Relaxed structures from a DFT study of HCN adsorbed on Co/Si-terminated CoSi(100)

They can include metastable forms and reference structures, such as a clean host or a free molecule. Learned potentials proposed many of the starting structures, and made any amorphous part.

A slab (CCo48HNSi48), relaxed in rev-vdW-DF2 with the first 48 atoms held:
99
Lattice="12.4992 0 0 -3.1248 9.3744 0 0 0 25" pbc="T T F"
Co 0 2.219 6
Co 6.25 2.219 6
Co 3.125 5.344 6
Co 9.374 5.344 6
Co 0 8.469 6
Co 6.25 8.469 6
Si 0.983 0 6.055
Si 7.232 0 6.055
Si 4.107 3.125 6.055
Si 10.357 3.125 6.055
Si 0.983 6.25 6.055
Si 7.232 6.25 6.055
Si 4.687 0.58 6.874
Si 10.937 0.58 6.874
Co 2.468 1.562 6.929
Co 8.718 1.562 6.929
Si 1.562 3.704 6.874
Si 7.812 3.704 6.874
Co -0.657 4.687 6.929
Co 5.593 4.687 6.929
Si -1.562 6.829 6.874
Si 4.687 6.829 6.874
Co 2.468 7.812 6.929
Co 8.718 7.812 6.929
Co 4.687 2.468 8.21
Co 10.937 2.468 8.21
Co 1.562 5.593 8.21
Co 7.812 5.593 8.21
Co -1.562 8.718 8.21
Co 4.687 8.718 8.21
Si 0.58 1.562 8.264
Si 6.829 1.562 8.264
Si 3.704 4.687 8.264
Si 9.954 4.687 8.264
Si 0.58 7.812 8.264
Si 6.829 7.812 8.264
Co 5.344 0 9.139
Co 11.594 0 9.139
Si 3.125 0.983 9.084
Si 9.374 0.983 9.084
Co 2.219 3.125 9.139
Co 8.469 3.125 9.139
Si 0 4.107 9.084
Si 6.25 4.107 9.084
Co -0.906 6.25 9.139
Co 5.344 6.25 9.139
Si 3.125 7.232 9.084
Si 9.374 7.232 9.084
Co 0.011 2.211 10.425
Co 6.261 2.22 10.429
Co 3.137 5.338 10.427
Co 9.39 5.359 10.437
Co 0.017 8.465 10.416
Co 6.257 8.459 10.424
Si 7.229 0.002 10.49
Si 4.108 3.125 10.494
Si 10.359 3.124 10.491
Si 0.985 6.247 10.492
Si 7.241 6.248 10.498
Si -2.146 9.371 10.492
Si 4.692 0.57 11.302
Si 10.942 0.58 11.3
Co 2.482 1.53 11.311
Co 8.728 1.547 11.298
Si 1.569 3.688 11.303
Si 7.818 3.704 11.31
Co -0.637 4.649 11.311
Co 5.616 4.666 11.313
Si -1.534 6.815 11.291
Si 4.684 6.818 11.302
Co 2.487 7.786 11.311
Co 8.727 7.811 11.388
Co 4.724 2.489 12.613
Co 10.979 2.47 12.615
Co 1.608 5.608 12.606
Co 7.872 5.62 12.636
Co -1.524 8.716 12.59
Co 4.728 8.754 12.615
Si 6.812 7.777 12.743
Si 0.603 1.534 12.836
Si 6.849 1.56 12.844
Si 3.731 4.667 12.842
Si 0.61 7.801 12.847
Si 10 4.651 12.868
Co 2.207 3.06 13.41
Co 8.454 3.081 13.426
Co -0.884 6.189 13.39
Co 5.326 6.2 13.413
Co 2.212 9.324 13.405
Si 3.213 0.931 13.468
Si 9.422 0.972 13.453
Si 0.1 4.059 13.472
Si 6.34 4.08 13.478
Si 9.518 7.101 13.537
Si 3.217 7.197 13.475
Co 8.442 9.33 13.517
N 8.916 8.012 15.033
C 8.489 9.132 15.374
H 11.411 0.182 16.362

A slab (CCo48HNSi48), relaxed in rev-vdW-DF2 with the first 48 atoms held:
99
Lattice="12.4992 0 0 -3.1248 9.3744 0 0 0 25" pbc="T T F"
Co 0 2.219 6
Co 6.25 2.219 6
Co 3.125 5.344 6
Co 9.374 5.344 6
Co 0 8.469 6
Co 6.25 8.469 6
Si 0.983 0 6.055
Si 7.232 0 6.055
Si 4.107 3.125 6.055
Si 10.357 3.125 6.055
Si 0.983 6.25 6.055
Si 7.232 6.25 6.055
Si 4.687 0.58 6.874
Si 10.937 0.58 6.874
Co 2.468 1.562 6.929
Co 8.718 1.562 6.929
Si 1.562 3.704 6.874
Si 7.812 3.704 6.874
Co -0.657 4.687 6.929
Co 5.593 4.687 6.929
Si -1.562 6.829 6.874
Si 4.687 6.829 6.874
Co 2.468 7.812 6.929
Co 8.718 7.812 6.929
Co 4.687 2.468 8.21
Co 10.937 2.468 8.21
Co 1.562 5.593 8.21
Co 7.812 5.593 8.21
Co -1.562 8.718 8.21
Co 4.687 8.718 8.21
Si 0.58 1.562 8.264
Si 6.829 1.562 8.264
Si 3.704 4.687 8.264
Si 9.954 4.687 8.264
Si 0.58 7.812 8.264
Si 6.829 7.812 8.264
Co 5.344 0 9.139
Co 11.594 0 9.139
Si 3.125 0.983 9.084
Si 9.374 0.983 9.084
Co 2.219 3.125 9.139
Co 8.469 3.125 9.139
Si 0 4.107 9.084
Si 6.25 4.107 9.084
Co -0.906 6.25 9.139
Co 5.344 6.25 9.139
Si 3.125 7.232 9.084
Si 9.374 7.232 9.084
Co 0.013 2.216 10.427
Co 6.262 2.231 10.431
Co 3.137 5.34 10.425
Co 9.391 5.339 10.422
Co 0.011 8.466 10.427
Co 6.262 8.463 10.424
Si 7.233 0 10.484
Si 4.109 3.13 10.499
Si 10.361 3.122 10.494
Si 0.983 6.244 10.492
Si 7.236 6.25 10.486
Si -2.142 9.373 10.493
Si 4.691 0.573 11.305
Si 10.943 0.566 11.303
Co 2.485 1.537 11.314
Co 8.734 1.531 11.309
Si 1.571 3.694 11.306
Si 7.832 3.692 11.299
Co -0.633 4.66 11.315
Si -1.556 6.817 11.305
Si 4.701 6.817 11.318
Co 2.477 7.79 11.297
Co 8.738 7.783 11.306
Co 5.598 4.692 11.353
Co 4.733 2.486 12.619
Co 10.981 2.482 12.61
Co 1.619 5.618 12.62
Co 7.868 5.607 12.594
Co -1.521 8.737 12.611
Co 4.723 8.723 12.596
Si 0.603 1.538 12.844
Si 6.866 1.531 12.844
Si 3.732 4.658 12.849
Si 9.989 4.667 12.845
Si 0.602 7.8 12.835
Si 6.849 7.774 12.818
Co 2.208 3.071 13.412
Co 8.475 3.064 13.402
Co -0.911 6.197 13.41
Si 3.189 7.21 13.439
Co 2.21 9.323 13.415
Co 8.448 9.312 13.409
Si 3.218 0.944 13.479
Si 9.466 0.93 13.472
Si 6.374 4.032 13.459
Si 0.098 4.07 13.478
Si 9.467 7.192 13.474
Co 5.366 6.14 13.554
N 5.492 6.355 15.366
C 5.606 6.534 16.509
H 5.71 6.707 17.561

A slab (CCo48HNSi48), relaxed in rev-vdW-DF2 with the first 48 atoms held:
99
Lattice="12.4992 0 0 -3.1248 9.3744 0 0 0 25" pbc="T T F"
Co 0 2.219 6
Co 6.25 2.219 6
Co 3.125 5.344 6
Co 9.374 5.344 6
Co 0 8.469 6
Co 6.25 8.469 6
Si 0.983 0 6.055
Si 7.232 0 6.055
Si 4.107 3.125 6.055
Si 10.357 3.125 6.055
Si 0.983 6.25 6.055
Si 7.232 6.25 6.055
Si 4.687 0.58 6.874
Si 10.937 0.58 6.874
Co 2.468 1.562 6.929
Co 8.718 1.562 6.929
Si 1.562 3.704 6.874
Si 7.812 3.704 6.874
Co -0.657 4.687 6.929
Co 5.593 4.687 6.929
Si -1.562 6.829 6.874
Si 4.687 6.829 6.874
Co 2.468 7.812 6.929
Co 8.718 7.812 6.929
Co 4.687 2.468 8.21
Co 10.937 2.468 8.21
Co 1.562 5.593 8.21
Co 7.812 5.593 8.21
Co -1.562 8.718 8.21
Co 4.687 8.718 8.21
Si 0.58 1.562 8.264
Si 6.829 1.562 8.264
Si 3.704 4.687 8.264
Si 9.954 4.687 8.264
Si 0.58 7.812 8.264
Si 6.829 7.812 8.264
Co 5.344 0 9.139
Co 11.594 0 9.139
Si 3.125 0.983 9.084
Si 9.374 0.983 9.084
Co 2.219 3.125 9.139
Co 8.469 3.125 9.139
Si 0 4.107 9.084
Si 6.25 4.107 9.084
Co -0.906 6.25 9.139
Co 5.344 6.25 9.139
Si 3.125 7.232 9.084
Si 9.374 7.232 9.084
Co 0.013 2.214 10.422
Co 6.256 2.216 10.421
Co 3.142 5.344 10.423
Co 9.397 5.351 10.433
Co -0.002 8.466 10.434
Co 6.26 8.465 10.424
Si 7.23 0 10.489
Si 4.107 3.127 10.492
Si 10.359 3.126 10.476
Si 0.984 6.252 10.494
Si 7.239 6.258 10.493
Si -2.149 9.356 10.525
Si 4.687 0.57 11.303
Si 10.932 0.573 11.297
Co 2.471 1.524 11.329
Co 8.727 1.541 11.298
Si 1.58 3.706 11.289
Si 7.816 3.691 11.299
Co -0.629 4.652 11.296
Co 5.615 4.667 11.306
Si -1.545 6.84 11.31
Si 4.697 6.822 11.302
Co 2.484 7.788 11.308
Co 8.745 7.796 11.374
Co 4.742 2.5 12.602
Co 10.971 2.496 12.589
Co 1.629 5.616 12.609
Co 7.848 5.598 12.6
Co 4.731 8.747 12.602
Si 0.59 1.642 12.814
Si 6.859 1.552 12.833
Si 9.996 4.63 12.822
Si 3.755 4.683 12.849
Si 6.85 7.827 12.815
Co -1.509 8.745 12.75
Si 0.622 7.793 12.85
Co 2.227 3.088 13.395
Co 8.451 3.074 13.417
Co -0.882 6.169 13.373
Co 5.351 6.21 13.403
Co 2.222 9.328 13.399
Co 11.582 0.061 13.465
Si 3.253 0.973 13.479
Si 9.441 0.965 13.473
Si 0.118 4.074 13.466
Si 6.338 4.079 13.473
Si 9.459 6.965 13.503
Si 3.232 7.203 13.474
C -2.383 9.039 14.507
N 9.159 8.134 14.822
H 1.137 0.328 15.294

A slab (CCo48HNSi48), relaxed in rev-vdW-DF2 with the first 48 atoms held:
99
Lattice="12.4992 0 0 -3.1248 9.3744 0 0 0 25" pbc="T T F"
Co 0 2.219 6
Co 6.25 2.219 6
Co 3.125 5.344 6
Co 9.374 5.344 6
Co 0 8.469 6
Co 6.25 8.469 6
Si 0.983 0 6.055
Si 7.232 0 6.055
Si 4.107 3.125 6.055
Si 10.357 3.125 6.055
Si 0.983 6.25 6.055
Si 7.232 6.25 6.055
Si 4.687 0.58 6.874
Si 10.937 0.58 6.874
Co 2.468 1.562 6.929
Co 8.718 1.562 6.929
Si 1.562 3.704 6.874
Si 7.812 3.704 6.874
Co -0.657 4.687 6.929
Co 5.593 4.687 6.929
Si -1.562 6.829 6.874
Si 4.687 6.829 6.874
Co 2.468 7.812 6.929
Co 8.718 7.812 6.929
Co 4.687 2.468 8.21
Co 10.937 2.468 8.21
Co 1.562 5.593 8.21
Co 7.812 5.593 8.21
Co -1.562 8.718 8.21
Co 4.687 8.718 8.21
Si 0.58 1.562 8.264
Si 6.829 1.562 8.264
Si 3.704 4.687 8.264
Si 9.954 4.687 8.264
Si 0.58 7.812 8.264
Si 6.829 7.812 8.264
Co 5.344 0 9.139
Co 11.594 0 9.139
Si 3.125 0.983 9.084
Si 9.374 0.983 9.084
Co 2.219 3.125 9.139
Co 8.469 3.125 9.139
Si 0 4.107 9.084
Si 6.25 4.107 9.084
Co -0.906 6.25 9.139
Co 5.344 6.25 9.139
Si 3.125 7.232 9.084
Si 9.374 7.232 9.084
Co 0.014 2.214 10.426
Co 6.261 2.217 10.427
Co 3.138 5.343 10.426
Co 9.388 5.339 10.419
Co 0.016 8.47 10.429
Co 6.271 8.481 10.424
Si 0.978 0.004 10.499
Si 7.237 0.004 10.499
Si 4.106 3.124 10.494
Si 10.359 3.11 10.49
Si 0.986 6.25 10.495
Si 7.232 6.258 10.489
Si 4.698 0.573 11.306
Co 2.484 1.536 11.315
Co 8.724 1.54 11.33
Si 1.568 3.693 11.303
Si 7.815 3.708 11.287
Co -0.642 4.658 11.3
Co 5.603 4.671 11.303
Si -1.553 6.819 11.298
Si 4.698 6.829 11.299
Co 2.494 7.791 11.31
Co 8.741 7.788 11.298
Si 10.947 0.545 11.356
Co 4.732 2.496 12.613
Co 10.953 2.454 12.592
Co 1.609 5.611 12.612
Co 7.863 5.632 12.598
Co -1.506 8.734 12.608
Co 4.762 8.746 12.614
Si 9.997 4.667 12.837
Si 0.623 7.795 12.841
Si 0.596 1.535 12.862
Si 6.858 1.557 12.854
Si 3.734 4.675 12.852
Si 6.881 7.817 12.859
Co 2.208 3.071 13.405
Co 8.444 3.13 13.372
Co -0.895 6.189 13.394
Co 5.343 6.209 13.398
Co 2.221 9.325 13.413
Si 3.225 0.945 13.47
Si 0.081 4.045 13.456
Si 6.338 4.088 13.451
Si 3.232 7.205 13.463
Si 9.496 7.158 13.469
Co 8.549 9.238 13.522
Si 9.382 1.002 13.618
C 10.831 0.149 15.204
N 9.689 0.694 15.374
H 8.328 9.186 16.064

A slab (CCo48HNSi48), relaxed in rev-vdW-DF2 with the first 48 atoms held:
99
Lattice="12.4992 0 0 -3.1248 9.3744 0 0 0 25" pbc="T T F"
Co 0 2.219 6
Co 6.25 2.219 6
Co 3.125 5.344 6
Co 9.374 5.344 6
Co 0 8.469 6
Co 6.25 8.469 6
Si 0.983 0 6.055
Si 7.232 0 6.055
Si 4.107 3.125 6.055
Si 10.357 3.125 6.055
Si 0.983 6.25 6.055
Si 7.232 6.25 6.055
Si 4.687 0.58 6.874
Si 10.937 0.58 6.874
Co 2.468 1.562 6.929
Co 8.718 1.562 6.929
Si 1.562 3.704 6.874
Si 7.812 3.704 6.874
Co -0.657 4.687 6.929
Co 5.593 4.687 6.929
Si -1.562 6.829 6.874
Si 4.687 6.829 6.874
Co 2.468 7.812 6.929
Co 8.718 7.812 6.929
Co 4.687 2.468 8.21
Co 10.937 2.468 8.21
Co 1.562 5.593 8.21
Co 7.812 5.593 8.21
Co -1.562 8.718 8.21
Co 4.687 8.718 8.21
Si 0.58 1.562 8.264
Si 6.829 1.562 8.264
Si 3.704 4.687 8.264
Si 9.954 4.687 8.264
Si 0.58 7.812 8.264
Si 6.829 7.812 8.264
Co 5.344 0 9.139
Co 11.594 0 9.139
Si 3.125 0.983 9.084
Si 9.374 0.983 9.084
Co 2.219 3.125 9.139
Co 8.469 3.125 9.139
Si 0 4.107 9.084
Si 6.25 4.107 9.084
Co -0.906 6.25 9.139
Co 5.344 6.25 9.139
Si 3.125 7.232 9.084
Si 9.374 7.232 9.084
Co 0.012 2.218 10.43
Co 6.261 2.212 10.423
Co 9.384 5.341 10.428
Co 3.14 5.354 10.427
Co 0.004 8.457 10.416
Co 6.261 8.466 10.43
Si 0.982 -0.001 10.504
Si 7.235 0.003 10.487
Si 4.108 3.123 10.482
Si 10.356 3.125 10.495
Si 0.989 6.244 10.488
Si 7.235 6.252 10.497
Si 4.678 0.563 11.308
Si 10.942 0.572 11.306
Co 2.474 1.542 11.306
Co 8.732 1.536 11.312
Si 1.567 3.7 11.3
Si 7.814 3.693 11.301
Co -0.641 4.665 11.311
Co 5.606 4.659 11.3
Si -1.564 6.825 11.303
Si 4.704 6.82 11.301
Co 2.479 7.812 11.345
Co 8.749 7.79 11.317
Co 4.703 2.449 12.583
Co 10.975 2.492 12.614
Co 1.616 5.606 12.616
Co 7.854 5.608 12.613
Co 4.72 8.738 12.611
Co -1.48 8.771 12.65
Si 0.593 7.752 12.74
Si 6.844 1.52 12.829
Si 9.976 4.668 12.849
Si 6.862 7.798 12.844
Si 0.598 1.567 12.873
Si 3.757 4.654 12.857
Co 2.207 3.101 13.416
Co 8.438 3.067 13.409
Co -0.923 6.203 13.411
Co 5.353 6.192 13.398
Co 8.459 9.326 13.41
Si 9.466 0.946 13.474
Si 6.322 4.05 13.458
Si 0.084 4.077 13.473
Si 3.257 7.14 13.488
Si 9.476 7.206 13.475
Si 3.114 1.007 13.558
Co 2.276 9.222 13.562
N 4.077 0.433 15.011
C 5.178 0.004 15.407
H 2.439 9.211 16.417
